Relaxed surfaces of IrCr5Ta6O24 (P2/m)

Miller indices refer to the conventional cell with roughly a = 9.2 Å, b = 9.2 Å, c = 4.6 Å, beta = 91.0°. A slab's termination, or an adsorbate's site, needn't be the most stable one. Unless it was free, the lattice is the bulk crystal's, which may come from another functional.

A (20-1) slab with H2O added as an adsorbate (15 Cr, 2 H, 3 Ir, 73 O and 18 Ta atoms, net moment 13 μB), relaxed in r2SCAN+U with the first 36 atoms held:
111
Lattice="9.2173 0 0 0 12.9666 0 0 0 24.0577" pbc="T T F"
O 6.141 3.247 6.238
O 9.215 3.23 6.242
O 3.094 3.279 6.23
O 6.125 9.688 6.244
O 3.062 9.72 6.251
O 9.214 9.738 6.251
Ir 9.214 -0.001 7.344
O 4.606 1.248 7.415
O 7.645 1.218 7.373
O 1.615 1.26 7.353
Ta 4.613 3.248 7.413
Ta 1.556 3.251 7.377
Ta 7.677 3.277 7.392
O 1.532 5.252 7.388
O 4.614 5.253 7.42
O 7.676 5.253 7.39
O 1.532 7.718 7.407
O 4.597 7.717 7.422
O 7.68 7.717 7.404
Ta 1.529 9.692 7.416
Ta 4.602 9.722 7.408
Ta 7.669 9.718 7.403
O 1.57 11.75 7.371
O 4.605 11.724 7.41
O 7.594 11.709 7.36
Cr 3.094 0.006 7.575
Cr 3.074 6.476 7.576
Cr 6.137 6.494 7.575
Cr 9.213 6.482 7.563
Cr 6.116 12.962 7.576
O 6.157 3.239 8.779
O 9.212 3.23 8.761
O 3.07 3.25 8.775
O 3.054 9.737 8.787
O 6.138 9.725 8.783
O 9.213 9.742 8.782
O 9.192 0.004 9.524
O 3.066 6.474 9.485
O 6.143 6.477 9.484
O 9.216 6.457 9.469
O 3.086 12.95 9.494
O 6.129 12.955 9.502
Ta 1.518 12.948 10.718
O 1.568 1.941 10.756
O 4.596 1.939 10.781
O 7.64 1.944 10.77
Cr 3.079 3.236 10.775
Cr 6.124 3.231 10.778
Ir 9.21 3.235 10.776
O 1.563 4.53 10.787
O 4.603 4.533 10.782
O 7.631 4.531 10.784
Ta 1.523 6.494 10.793
Ta 4.611 6.478 10.755
Ta 7.698 6.489 10.79
O 1.528 8.43 10.762
O 4.597 8.426 10.761
O 7.677 8.427 10.76
Cr 3.066 9.72 10.774
Cr 6.136 9.711 10.767
Cr 9.213 9.718 10.772
O 1.526 11.007 10.776
O 4.603 11.008 10.8
O 7.674 11.003 10.794
Ta 7.679 12.943 10.781
Ta 4.615 12.958 10.837
O 9.214 6.468 12.024
O 0.006 0.021 12.066
O 3.039 0.001 12.054
O 6.147 0.014 12.08
O 3.074 6.487 12.058
O 6.138 6.49 12.057
O 3.045 3.231 12.776
O 6.142 3.216 12.782
O 9.209 3.232 12.794
O 0 9.675 12.774
O 3.058 9.688 12.77
O 6.154 9.659 12.764
Cr 3.094 6.471 13.982
Cr 6.114 6.453 13.982
O 4.574 11.7 14.027
Cr 3.06 12.944 13.956
Cr 0.001 12.956 13.961
O 4.572 1.216 14.12
Ta 4.586 3.205 14.138
O 4.601 5.216 14.137
Ta 4.581 9.713 14.111
Ta 7.675 9.738 14.108
O 1.525 11.712 14.134
O 7.709 11.701 14.073
Cr 6.124 12.936 14.069
O 1.53 1.22 14.172
O 7.689 1.209 14.203
Ta 1.525 3.198 14.166
Ta 7.645 3.207 14.176
O 7.596 5.205 14.204
O 1.562 5.252 14.176
Ir 9.209 6.472 14.22
O 1.614 7.725 14.214
O 4.613 7.714 14.168
O 7.624 7.693 14.213
Ta 1.525 9.715 14.17
O 3.063 3.229 15.319
O 6.108 3.173 15.327
O 9.207 3.247 15.317
O 9.197 9.702 15.309
O 3.083 9.754 15.312
O 6.134 9.842 15.308
H 6.095 11.602 16.149
O 6.011 12.579 16.097
H 6.724 12.964 16.619

A (20-1) slab with H2O added as an adsorbate (15 Cr, 2 H, 3 Ir, 73 O and 18 Ta atoms, net moment 13 μB), relaxed in r2SCAN+U with the first 36 atoms held:
111
Lattice="9.2173 0 0 0 12.9666 0 0 0 24.0577" pbc="T T F"
O 6.141 3.247 6.238
O 9.215 3.23 6.242
O 3.094 3.279 6.23
O 6.125 9.688 6.244
O 3.062 9.72 6.251
O 9.214 9.738 6.251
Ir 9.214 -0.001 7.344
O 4.606 1.248 7.415
O 7.645 1.218 7.373
O 1.615 1.26 7.353
Ta 4.613 3.248 7.413
Ta 1.556 3.251 7.377
Ta 7.677 3.277 7.392
O 1.532 5.252 7.388
O 4.614 5.253 7.42
O 7.676 5.253 7.39
O 1.532 7.718 7.407
O 4.597 7.717 7.422
O 7.68 7.717 7.404
Ta 1.529 9.692 7.416
Ta 4.602 9.722 7.408
Ta 7.669 9.718 7.403
O 1.57 11.75 7.371
O 4.605 11.724 7.41
O 7.594 11.709 7.36
Cr 3.094 0.006 7.575
Cr 3.074 6.476 7.576
Cr 6.137 6.494 7.575
Cr 9.213 6.482 7.563
Cr 6.116 12.962 7.576
O 6.157 3.239 8.779
O 9.212 3.23 8.761
O 3.07 3.25 8.775
O 3.054 9.737 8.787
O 6.138 9.725 8.783
O 9.213 9.742 8.782
O 9.208 0.006 9.548
O -0.001 6.462 9.469
O 3.07 6.478 9.485
O 6.144 6.479 9.485
O 3.054 12.952 9.492
O 6.156 12.958 9.495
Ta 4.604 12.961 10.748
O 1.577 1.944 10.778
O 4.602 1.943 10.759
O 7.636 1.945 10.78
Cr 3.083 3.238 10.776
Cr 6.125 3.235 10.778
Ir 9.214 3.237 10.778
O 1.568 4.533 10.785
O 4.604 4.538 10.781
O 7.634 4.534 10.782
Ta 1.526 6.495 10.79
Ta 4.613 6.483 10.758
Ta 7.7 6.491 10.79
O 1.532 8.433 10.764
O 4.601 8.429 10.762
O 7.676 8.431 10.762
Cr 3.072 9.723 10.775
Cr 6.136 9.719 10.77
Cr 9.213 9.717 10.77
O 1.531 11.008 10.798
O 4.605 11.011 10.774
O 7.676 11.007 10.799
Ta 1.504 12.95 10.793
Ta 7.702 12.948 10.804
O 0.001 6.47 12.023
O -0.001 0.031 12.106
O 3.085 0.005 12.054
O 6.119 0.003 12.057
O 3.073 6.489 12.059
O 6.141 6.495 12.059
O 0.004 3.24 12.795
O 3.051 3.229 12.779
O 6.135 3.227 12.782
O 3.078 9.7 12.773
O 6.147 9.688 12.768
O 9.216 9.659 12.772
Cr 6.13 0 13.958
Cr 3.094 6.478 13.983
Cr 6.119 6.466 13.983
Cr 3.083 12.95 13.952
O 4.597 1.225 14.145
Ta 4.598 3.228 14.147
O 4.603 5.23 14.136
Ta 1.538 9.724 14.121
Ta 7.659 9.746 14.109
O 1.564 11.709 14.079
O 4.613 11.718 14.122
O 7.648 11.707 14.062
Cr 9.208 12.941 14.086
O 1.551 1.216 14.204
O 7.658 1.224 14.153
Ta 1.535 3.191 14.162
Ta 7.652 3.211 14.174
O 7.597 5.212 14.2
O 1.566 5.251 14.183
Ir 9.215 6.472 14.216
O 1.613 7.736 14.218
O 4.606 7.717 14.162
O 7.645 7.697 14.205
Ta 4.596 9.718 14.164
O 3.071 3.239 15.323
O 6.116 3.205 15.329
O 9.211 3.229 15.315
O 6.15 9.727 15.307
O 3.072 9.757 15.317
O 9.209 9.821 15.311
O 9.124 12.596 16.128
H 9.199 11.621 16.186
H 0.632 0.007 16.638

A (20-1) slab with H2O added as an adsorbate (15 Cr, 2 H, 3 Ir, 73 O and 18 Ta atoms, net moment 11 μB), relaxed in r2SCAN+U with the first 36 atoms held:
111
Lattice="9.2173 0 0 0 12.9666 0 0 0 24.0577" pbc="T T F"
O 6.141 3.247 6.238
O 9.215 3.23 6.242
O 3.094 3.279 6.23
O 6.125 9.688 6.244
O 3.062 9.72 6.251
O 9.214 9.738 6.251
Ir 9.214 -0.001 7.344
O 4.606 1.248 7.415
O 7.645 1.218 7.373
O 1.615 1.26 7.353
Ta 4.613 3.248 7.413
Ta 1.556 3.251 7.377
Ta 7.677 3.277 7.392
O 1.532 5.252 7.388
O 4.614 5.253 7.42
O 7.676 5.253 7.39
O 1.532 7.718 7.407
O 4.597 7.717 7.422
O 7.68 7.717 7.404
Ta 1.529 9.692 7.416
Ta 4.602 9.722 7.408
Ta 7.669 9.718 7.403
O 1.57 11.75 7.371
O 4.605 11.724 7.41
O 7.594 11.709 7.36
Cr 3.094 0.006 7.575
Cr 3.074 6.476 7.576
Cr 6.137 6.494 7.575
Cr 9.213 6.482 7.563
Cr 6.116 12.962 7.576
O 6.157 3.239 8.779
O 9.212 3.23 8.761
O 3.07 3.25 8.775
O 3.054 9.737 8.787
O 6.138 9.725 8.783
O 9.213 9.742 8.782
O 3.074 0 9.506
O 6.136 0.002 9.505
O 9.214 0.019 9.54
O 0.01 6.483 9.483
O 3.048 6.496 9.486
O 6.147 6.499 9.475
Ta 4.613 6.49 10.735
Ta 1.514 0.002 10.768
Ta 4.602 0.005 10.804
O 4.607 1.947 10.787
O 1.579 1.952 10.788
O 7.64 1.951 10.78
Cr 3.088 3.249 10.778
Cr 6.129 3.247 10.777
Ir 9.215 3.249 10.781
O 1.575 4.545 10.784
O 4.607 4.547 10.757
O 7.632 4.544 10.76
Ta 1.53 6.497 10.823
Ta 7.7 6.497 10.781
O 1.527 8.448 10.801
O 4.602 8.444 10.76
O 7.679 8.449 10.783
Cr 3.076 9.735 10.757
Cr 6.132 9.733 10.752
Cr 9.213 9.741 10.755
O 1.536 11.018 10.778
O 4.606 11.019 10.763
O 7.674 11.016 10.774
Ta 7.691 12.965 10.767
O 9.192 6.439 12.042
O 3.094 6.493 12.049
O 6.131 6.492 12.036
O 9.213 0.016 12.092
O 3.069 12.954 12.082
O 6.144 12.955 12.081
O 3.075 3.256 12.776
O 6.152 3.262 12.777
O 9.215 3.279 12.804
O 0.002 9.788 12.794
O 3.098 9.772 12.78
O 6.125 9.765 12.777
Cr 0.001 0.035 14
Cr 3.07 0.023 13.993
Cr 6.149 0.023 13.993
Cr 3.107 6.502 13.975
Cr 6.125 6.502 13.958
O 1.626 7.786 14.039
Ta 1.604 9.753 14.026
Ta 7.615 9.752 14.02
O 4.61 1.239 14.132
Ta 4.611 3.256 14.14
Ir 0.017 6.536 14.141
O 4.616 7.769 14.142
O 7.615 7.779 14.052
O 1.543 1.254 14.165
O 7.677 1.254 14.168
Ta 1.548 3.274 14.176
Ta 7.673 3.274 14.178
O 1.62 5.268 14.173
O 4.615 5.259 14.155
O 7.61 5.272 14.218
O 1.508 11.731 14.179
O 4.612 11.746 14.172
O 7.712 11.729 14.176
Ta 4.61 9.754 14.255
O 3.091 3.232 15.32
O 6.129 3.228 15.323
O 0.004 3.283 15.323
O 3.051 9.764 15.332
O 6.173 9.761 15.33
O 0.001 9.55 15.373
H 9.209 8.675 15.856
O 0.106 6.929 16.071
H 8.728 6.359 16.572

A (20-1) slab with H2O added as an adsorbate (15 Cr, 2 H, 3 Ir, 73 O and 18 Ta atoms, net moment 11 μB), relaxed in r2SCAN+U with the first 36 atoms held:
111
Lattice="9.2173 0 0 0 12.9666 0 0 0 24.0577" pbc="T T F"
O 6.141 3.247 6.238
O 9.215 3.23 6.242
O 3.094 3.279 6.23
O 6.125 9.688 6.244
O 3.062 9.72 6.251
O 9.214 9.738 6.251
Ir 9.214 -0.001 7.344
O 4.606 1.248 7.415
O 7.645 1.218 7.373
O 1.615 1.26 7.353
Ta 4.613 3.248 7.413
Ta 1.556 3.251 7.377
Ta 7.677 3.277 7.392
O 1.532 5.252 7.388
O 4.614 5.253 7.42
O 7.676 5.253 7.39
O 1.532 7.718 7.407
O 4.597 7.717 7.422
O 7.68 7.717 7.404
Ta 1.529 9.692 7.416
Ta 4.602 9.722 7.408
Ta 7.669 9.718 7.403
O 1.57 11.75 7.371
O 4.605 11.724 7.41
O 7.594 11.709 7.36
Cr 3.094 0.006 7.575
Cr 3.074 6.476 7.576
Cr 6.137 6.494 7.575
Cr 9.213 6.482 7.563
Cr 6.116 12.962 7.576
O 6.157 3.239 8.779
O 9.212 3.23 8.761
O 3.07 3.25 8.775
O 3.054 9.737 8.787
O 6.138 9.725 8.783
O 9.213 9.742 8.782
O 3.072 0.002 9.501
O 6.135 0.006 9.5
O 9.211 0.026 9.536
O 0.005 6.479 9.491
O 3.051 6.496 9.482
O 6.156 6.499 9.477
Ta 4.61 6.495 10.73
Ta 1.511 0 10.767
Ta 4.598 0.005 10.802
O 1.579 1.955 10.784
O 4.607 1.95 10.782
O 7.64 1.955 10.777
Cr 3.088 3.249 10.776
Cr 6.128 3.248 10.775
Ir 9.214 3.251 10.777
O 1.576 4.546 10.775
O 7.634 4.547 10.762
O 4.608 4.551 10.754
Ta 1.532 6.501 10.807
Ta 7.69 6.502 10.786
O 1.525 8.442 10.794
O 4.603 8.442 10.766
O 7.682 8.443 10.784
Cr 3.07 9.739 10.777
Cr 6.136 9.736 10.772
Cr 9.212 9.742 10.772
O 1.533 11.024 10.773
O 4.606 11.024 10.77
O 7.676 11.022 10.769
Ta 7.686 12.962 10.766
O 3.092 6.491 12.038
O 6.13 6.491 12.032
O 3.067 0.001 12.075
O 6.142 0.001 12.075
O 9.21 0.022 12.087
O 9.205 6.435 12.064
O 3.073 3.255 12.774
O 6.147 3.261 12.775
O 9.209 3.282 12.799
O 3.075 9.773 12.769
O 6.139 9.768 12.768
O 9.21 9.773 12.769
Cr 6.106 6.507 13.945
Cr 3.066 0.026 13.986
Cr 6.142 0.026 13.987
Cr 9.215 0.036 13.994
Cr 3.106 6.506 13.954
O 4.606 1.25 14.135
Ta 4.607 3.256 14.139
O 4.607 5.258 14.145
Ir 0.003 6.532 14.094
O 1.626 7.77 14.061
O 4.607 7.761 14.126
O 7.59 7.766 14.094
Ta 1.538 9.759 14.118
Ta 7.661 9.763 14.115
O 1.534 1.264 14.16
O 7.677 1.263 14.166
Ta 1.546 3.274 14.168
Ta 7.668 3.267 14.169
O 1.62 5.266 14.152
O 7.595 5.274 14.203
Ta 4.599 9.761 14.161
O 1.52 11.753 14.174
O 4.606 11.761 14.16
O 7.69 11.753 14.176
O 3.084 3.242 15.321
O 6.129 3.241 15.323
O 9.216 3.304 15.32
O 9.212 9.608 15.311
O 3.063 9.759 15.311
O 6.143 9.761 15.312
O 0.063 6.855 16.138
H 9.173 7.833 16.187
H 8.527 6.448 16.585

A (20-1) slab (15 Cr, 3 Ir, 72 O and 18 Ta atoms, net moment 11 μB), relaxed in r2SCAN+U with the first 36 atoms held:
108
Lattice="9.2173 0 0 0 12.9666 0 0 0 24.0577" pbc="T T F"
O 6.141 3.247 6.238
O 9.215 3.23 6.242
O 3.094 3.279 6.23
O 6.125 9.688 6.244
O 3.062 9.72 6.251
O 9.214 9.738 6.251
Ir 9.214 -0.001 7.344
O 4.606 1.248 7.415
O 7.645 1.218 7.373
O 1.615 1.26 7.353
Ta 4.613 3.248 7.413
Ta 1.556 3.251 7.377
Ta 7.677 3.277 7.392
O 1.532 5.252 7.388
O 4.614 5.253 7.42
O 7.676 5.253 7.39
O 1.532 7.718 7.407
O 4.597 7.717 7.422
O 7.68 7.717 7.404
Ta 1.529 9.692 7.416
Ta 4.602 9.722 7.408
Ta 7.669 9.718 7.403
O 1.57 11.75 7.371
O 4.605 11.724 7.41
O 7.594 11.709 7.36
Cr 3.094 0.006 7.575
Cr 3.074 6.476 7.576
Cr 6.137 6.494 7.575
Cr 9.213 6.482 7.563
Cr 6.116 12.962 7.576
O 6.157 3.239 8.779
O 9.212 3.23 8.761
O 3.07 3.25 8.775
O 3.054 9.737 8.787
O 6.138 9.725 8.783
O 9.213 9.742 8.782
O 9.21 0.016 9.533
O 3.062 6.487 9.486
O 6.15 6.489 9.485
O 9.216 6.465 9.49
O 3.07 12.96 9.498
O 6.135 12.964 9.498
O 1.577 1.948 10.777
O 4.606 1.945 10.774
O 7.641 1.948 10.772
Cr 3.086 3.242 10.777
Cr 6.129 3.239 10.777
Ir 9.214 3.241 10.777
O 1.568 4.543 10.779
O 4.608 4.544 10.767
O 7.641 4.544 10.775
Ta 1.539 6.499 10.785
Ta 4.611 6.488 10.761
Ta 7.682 6.5 10.782
O 1.525 8.434 10.774
O 4.602 8.432 10.766
O 7.681 8.434 10.771
Cr 3.069 9.731 10.779
Cr 6.137 9.729 10.775
Cr 9.212 9.731 10.776
O 1.532 11.016 10.779
O 4.605 11.017 10.776
O 7.676 11.014 10.777
Ta 1.511 12.957 10.765
Ta 4.598 12.965 10.798
Ta 7.686 12.952 10.766
O 3.079 6.486 12.05
O 6.136 6.487 12.05
O 9.21 0.017 12.084
O 9.214 6.474 12.073
O 3.067 12.964 12.069
O 6.14 12.964 12.069
O 3.069 3.233 12.772
O 6.144 3.232 12.772
O 9.213 3.252 12.794
O 3.069 9.734 12.762
O 6.142 9.733 12.76
O 9.212 9.722 12.764
Cr 9.213 0.001 13.991
Cr 3.102 6.483 13.97
Cr 6.11 6.482 13.97
Cr 3.069 12.964 13.98
Cr 6.139 12.965 13.981
O 4.605 1.229 14.138
Ta 4.606 3.232 14.138
O 4.605 5.234 14.139
Ir 9.213 6.479 14.082
O 1.605 7.731 14.135
O 4.605 7.73 14.134
O 7.608 7.73 14.14
Ta 1.53 9.736 14.139
Ta 4.599 9.733 14.141
Ta 7.669 9.737 14.137
O 1.529 11.732 14.15
O 4.605 11.736 14.138
O 1.533 1.233 14.162
O 7.677 1.233 14.164
Ta 1.545 3.228 14.168
Ta 7.667 3.227 14.167
O 1.607 5.238 14.161
O 7.604 5.239 14.165
O 7.679 11.732 14.15
O 3.081 3.223 15.318
O 6.13 3.224 15.317
O 9.215 3.266 15.312
O 3.07 9.742 15.302
O 6.134 9.741 15.301
O 9.211 9.695 15.296

A (20-1) slab with NH3 added as an adsorbate (15 Cr, 3 H, 3 Ir, 1 N, 72 O and 18 Ta atoms, net moment 13 μB), relaxed in r2SCAN+U with the first 36 atoms held:
112
Lattice="9.2173 0 0 0 12.9666 0 0 0 24.0577" pbc="T T F"
O 6.141 3.247 6.238
O 9.215 3.23 6.242
O 3.094 3.279 6.23
O 6.125 9.688 6.244
O 3.062 9.72 6.251
O 9.214 9.738 6.251
Ir 9.214 -0.001 7.344
O 4.606 1.248 7.415
O 7.645 1.218 7.373
O 1.615 1.26 7.353
Ta 4.613 3.248 7.413
Ta 1.556 3.251 7.377
Ta 7.677 3.277 7.392
O 1.532 5.252 7.388
O 4.614 5.253 7.42
O 7.676 5.253 7.39
O 1.532 7.718 7.407
O 4.597 7.717 7.422
O 7.68 7.717 7.404
Ta 1.529 9.692 7.416
Ta 4.602 9.722 7.408
Ta 7.669 9.718 7.403
O 1.57 11.75 7.371
O 4.605 11.724 7.41
O 7.594 11.709 7.36
Cr 3.094 0.006 7.575
Cr 3.074 6.476 7.576
Cr 6.137 6.494 7.575
Cr 9.213 6.482 7.563
Cr 6.116 12.962 7.576
O 6.157 3.239 8.779
O 9.212 3.23 8.761
O 3.07 3.25 8.775
O 3.054 9.737 8.787
O 6.138 9.725 8.783
O 9.213 9.742 8.782
O 9.211 0.015 9.536
O 3.079 6.485 9.478
O 6.142 6.488 9.487
O 9.194 6.469 9.464
O 3.07 12.957 9.5
O 6.137 12.964 9.5
Ta 1.505 6.5 10.739
O 1.579 1.945 10.774
O 4.605 1.943 10.775
O 7.642 1.946 10.773
Cr 3.084 3.246 10.772
Cr 6.127 3.24 10.773
Ir 9.216 3.241 10.775
O 1.574 4.535 10.768
O 4.608 4.538 10.782
O 7.642 4.536 10.788
Ta 4.609 6.488 10.786
Ta 7.663 6.497 10.827
O 1.535 8.44 10.761
O 4.603 8.438 10.777
O 7.685 8.439 10.782
Cr 3.071 9.727 10.776
Cr 6.14 9.724 10.771
Cr 9.215 9.725 10.775
O 1.534 11.017 10.782
O 4.61 11.018 10.782
O 7.681 11.014 10.781
Ta 1.511 12.954 10.767
Ta 4.598 12.964 10.796
Ta 7.685 12.95 10.766
O 0.011 6.467 12.009
O 3.054 6.489 12.038
O 3.068 -0.001 12.074
O 6.141 0 12.072
O 9.21 0.018 12.09
O 6.13 6.494 12.067
O 0.007 3.244 12.793
O 3.052 3.239 12.776
O 6.138 3.22 12.777
O 0.003 9.719 12.777
O 3.071 9.737 12.774
O 6.156 9.73 12.769
Cr 3.09 6.493 13.949
Cr 6.137 0.011 13.98
Cr 9.21 0.006 13.994
Cr 3.076 12.962 13.982
O 4.6 1.235 14.147
Ta 4.593 3.245 14.124
O 4.578 5.232 14.126
Cr 6.119 6.484 14.113
O 4.58 7.74 14.136
Ta 4.6 9.73 14.132
Ta 7.679 9.756 14.13
O 4.615 11.738 14.143
O 1.534 1.231 14.172
O 7.676 1.235 14.179
Ta 1.533 3.208 14.17
Ta 7.655 3.243 14.16
O 7.63 5.214 14.158
O 1.574 5.262 14.174
Ir 0.014 6.489 14.182
O 7.67 7.719 14.166
O 1.622 7.751 14.195
Ta 1.537 9.743 14.16
O 1.53 11.74 14.157
O 7.675 11.735 14.158
O 3.071 3.233 15.322
O 6.115 3.256 15.325
O 9.211 3.256 15.316
O 6.144 9.696 15.308
O 9.211 9.722 15.312
O 3.085 9.772 15.318
N 6.15 6.472 16.187
H 5.711 5.629 16.542
H 7.112 6.486 16.509
H 5.681 7.292 16.559

A (20-1) slab with NH3 added as an adsorbate (15 Cr, 3 H, 3 Ir, 1 N, 72 O and 18 Ta atoms, net moment 13 μB), relaxed in r2SCAN+U with the first 36 atoms held:
112
Lattice="9.2173 0 0 0 12.9666 0 0 0 24.0577" pbc="T T F"
O 6.141 3.247 6.238
O 9.215 3.23 6.242
O 3.094 3.279 6.23
O 6.125 9.688 6.244
O 3.062 9.72 6.251
O 9.214 9.738 6.251
Ir 9.214 -0.001 7.344
O 4.606 1.248 7.415
O 7.645 1.218 7.373
O 1.615 1.26 7.353
Ta 4.613 3.248 7.413
Ta 1.556 3.251 7.377
Ta 7.677 3.277 7.392
O 1.532 5.252 7.388
O 4.614 5.253 7.42
O 7.676 5.253 7.39
O 1.532 7.718 7.407
O 4.597 7.717 7.422
O 7.68 7.717 7.404
Ta 1.529 9.692 7.416
Ta 4.602 9.722 7.408
Ta 7.669 9.718 7.403
O 1.57 11.75 7.371
O 4.605 11.724 7.41
O 7.594 11.709 7.36
Cr 3.094 0.006 7.575
Cr 3.074 6.476 7.576
Cr 6.137 6.494 7.575
Cr 9.213 6.482 7.563
Cr 6.116 12.962 7.576
O 6.157 3.239 8.779
O 9.212 3.23 8.761
O 3.07 3.25 8.775
O 3.054 9.737 8.787
O 6.138 9.725 8.783
O 9.213 9.742 8.782
O 6.158 0 9.493
O 9.214 0.018 9.547
O 0 6.47 9.469
O 3.069 6.488 9.485
O 6.144 6.489 9.484
O 3.053 12.96 9.493
Ta 4.607 0 10.741
O 4.601 1.949 10.765
O 1.577 1.951 10.79
O 7.634 1.952 10.786
Cr 3.084 3.247 10.774
Cr 6.124 3.242 10.776
Ir 9.213 3.246 10.776
O 1.568 4.541 10.779
O 4.605 4.545 10.773
O 7.632 4.542 10.775
Ta 1.525 6.503 10.789
Ta 4.612 6.491 10.756
Ta 7.699 6.5 10.79
O 1.53 8.44 10.773
O 4.601 8.436 10.77
O 7.678 8.438 10.771
Cr 3.071 9.731 10.778
Cr 6.138 9.727 10.773
Cr 9.213 9.729 10.775
O 1.533 11.016 10.793
O 4.606 11.017 10.769
O 7.673 11.014 10.79
Ta 1.505 12.957 10.803
Ta 7.71 12.955 10.803
O 0 6.471 12.022
O 3.089 0.001 12.055
O 6.123 0.002 12.054
O 9.213 0.014 12.107
O 3.074 6.49 12.057
O 6.141 6.496 12.057
O 6.136 3.248 12.784
O 3.057 3.258 12.779
O 9.214 3.27 12.795
O 3.076 9.726 12.775
O 6.153 9.714 12.772
O 9.215 9.706 12.775
Cr 6.124 0.014 13.951
Cr 3.093 6.495 13.979
Cr 6.119 6.483 13.981
Cr 3.084 12.963 13.952
Cr 9.213 0.007 14.118
O 1.564 1.246 14.146
O 4.596 1.243 14.134
O 7.646 1.246 14.149
Ta 1.536 3.211 14.147
O 4.604 5.245 14.147
O 4.607 7.729 14.149
Ta 1.534 9.742 14.141
Ta 7.669 9.768 14.129
O 1.561 11.732 14.147
O 4.613 11.735 14.137
O 7.647 11.732 14.142
Ta 4.596 3.247 14.152
Ta 7.648 3.233 14.165
O 7.598 5.227 14.214
O 1.564 5.267 14.189
Ir 9.214 6.491 14.214
O 1.616 7.749 14.201
O 7.642 7.708 14.193
Ta 4.599 9.73 14.155
O 6.116 3.217 15.333
O 9.213 3.208 15.32
O 3.066 3.25 15.324
O 6.144 9.731 15.313
O 3.08 9.76 15.32
O 9.21 9.755 15.307
N 9.199 0.068 16.199
H 0.009 1.044 16.488
H 0.774 12.541 16.597
H 8.357 12.607 16.569

A (20-1) slab with NH3 added as an adsorbate (15 Cr, 3 H, 3 Ir, 1 N, 72 O and 18 Ta atoms, net moment 11 μB), relaxed in r2SCAN+U with the first 36 atoms held:
112
Lattice="9.2173 0 0 0 12.9666 0 0 0 24.0577" pbc="T T F"
O 6.141 3.247 6.238
O 9.215 3.23 6.242
O 3.094 3.279 6.23
O 6.125 9.688 6.244
O 3.062 9.72 6.251
O 9.214 9.738 6.251
Ir 9.214 -0.001 7.344
O 4.606 1.248 7.415
O 7.645 1.218 7.373
O 1.615 1.26 7.353
Ta 4.613 3.248 7.413
Ta 1.556 3.251 7.377
Ta 7.677 3.277 7.392
O 1.532 5.252 7.388
O 4.614 5.253 7.42
O 7.676 5.253 7.39
O 1.532 7.718 7.407
O 4.597 7.717 7.422
O 7.68 7.717 7.404
Ta 1.529 9.692 7.416
Ta 4.602 9.722 7.408
Ta 7.669 9.718 7.403
O 1.57 11.75 7.371
O 4.605 11.724 7.41
O 7.594 11.709 7.36
Cr 3.094 0.006 7.575
Cr 3.074 6.476 7.576
Cr 6.137 6.494 7.575
Cr 9.213 6.482 7.563
Cr 6.116 12.962 7.576
O 6.157 3.239 8.779
O 9.212 3.23 8.761
O 3.07 3.25 8.775
O 3.054 9.737 8.787
O 6.138 9.725 8.783
O 9.213 9.742 8.782
O 6.136 -0.001 9.5
O 9.211 0.019 9.535
O 3.052 6.49 9.48
O 6.158 6.493 9.479
O 9.214 6.472 9.487
O 3.072 12.962 9.5
Ta 4.605 6.49 10.722
Ta 4.599 -0.001 10.8
O 1.579 1.949 10.78
O 4.607 1.946 10.779
O 7.641 1.949 10.776
Cr 3.088 3.244 10.775
Cr 6.128 3.242 10.776
Ir 9.215 3.245 10.777
O 1.578 4.541 10.779
O 4.609 4.545 10.761
O 7.635 4.543 10.777
Ta 1.521 6.498 10.803
Ta 7.689 6.499 10.802
O 1.53 8.439 10.782
O 4.603 8.437 10.762
O 7.679 8.439 10.781
Cr 3.069 9.732 10.777
Cr 6.137 9.73 10.774
Cr 9.213 9.732 10.775
O 1.532 11.018 10.779
O 4.606 11.019 10.776
O 7.677 11.016 10.777
Ta 1.512 12.96 10.765
Ta 7.687 12.955 10.766
O 3.086 6.489 12.035
O 6.125 6.491 12.035
O 9.211 0.018 12.087
O 9.214 6.46 12.058
O 3.067 12.965 12.073
O 6.141 12.964 12.073
O 3.068 3.24 12.78
O 6.145 3.239 12.78
O 9.215 3.266 12.802
O 3.071 9.746 12.771
O 6.138 9.746 12.77
O 9.213 9.735 12.773
Cr 3.107 6.49 13.948
Cr 6.103 6.49 13.948
Cr 3.067 0.005 13.982
Cr 6.143 0.006 13.982
Cr 9.213 0.01 13.992
O 4.605 1.234 14.138
Ta 4.608 3.235 14.145
O 4.605 5.239 14.143
Ir 9.214 6.493 14.141
O 1.624 7.744 14.135
O 4.605 7.743 14.134
O 7.586 7.744 14.135
Ta 1.539 9.737 14.131
Ta 7.67 9.737 14.13
O 4.605 11.745 14.148
O 1.531 1.243 14.17
O 7.679 1.243 14.17
Ta 1.548 3.243 14.164
Ta 7.667 3.243 14.165
O 1.627 5.245 14.191
O 7.584 5.246 14.19
Ta 4.605 9.744 14.152
O 1.525 11.736 14.164
O 7.684 11.736 14.163
O 3.084 3.222 15.328
O 6.13 3.222 15.329
O 9.216 3.295 15.324
O 9.213 9.655 15.313
O 3.07 9.752 15.315
O 6.139 9.752 15.314
N 9.214 6.586 16.162
H 9.215 7.568 16.441
H 0.815 6.127 16.557
H 8.394 6.13 16.557
